Relaxed structures: Fm-3m Cu(111) on P-3m1 BaMg2P2(0001)

3 cells of Cu(111) on 1 of BaMg2P2(0001), with [11-2] along [11-20]; the film is strained by −0.5% and −0.5% in the plane and +0.3% along its normal. The learned potential PET-MAD placed the film on the substrate, for up to three pairs of terminations. DFT then relaxed up to 6 Å on each side of the interface, with the rest of the substrate held and the rest of the film rigid, and the same atoms of each slab alone.

The slab of P-3m1 BaMg2P2(0001) alone (3 Ba, 6 Mg and 6 P atoms), relaxed in r2SCAN+rVV10:
15
Lattice="4.35 0 0 -2.175 3.7672 0 0 0 33.6" pbc="T T F"
Mg 2.169 1.257 6.506
P -0.004 2.511 7.058
Ba 0.001 0.003 9.239
P 2.175 1.256 11.324
Mg 0 2.511 12.083
Mg 2.175 1.256 13.94
P 0 2.511 14.699
Ba 0 0 16.801
P 2.175 1.256 18.902
Mg 0 2.511 19.661
Mg 2.175 1.256 21.519
P 0 2.511 22.277
Ba -0.001 0.001 24.381
P 2.172 1.257 26.547
Mg -0.003 2.513 27.114

The strained slab of Fm-3m Cu(111) alone (18 Cu atoms), relaxed in r2SCAN+rVV10:
18
Lattice="4.35 0 0 -2.175 3.7672 0 0 0 24" pbc="T T F"
Cu 2.58 0.978 6.908
Cu 0.406 2.234 6.908
Cu -1.77 3.49 6.908
Cu -0.32 0.978 8.942
Cu 1.855 2.233 8.942
Cu -0.32 3.489 8.942
Cu 1.131 0.977 10.979
Cu -1.044 2.233 10.979
Cu 1.131 3.489 10.979
Cu 2.584 0.978 13.018
Cu 0.409 2.234 13.018
Cu -1.766 3.49 13.018
Cu -0.32 0.972 15.057
Cu 1.855 2.227 15.057
Cu -0.32 3.483 15.057
Cu 1.131 0.972 17.092
Cu -1.044 2.228 17.092
Cu 1.131 3.483 17.092
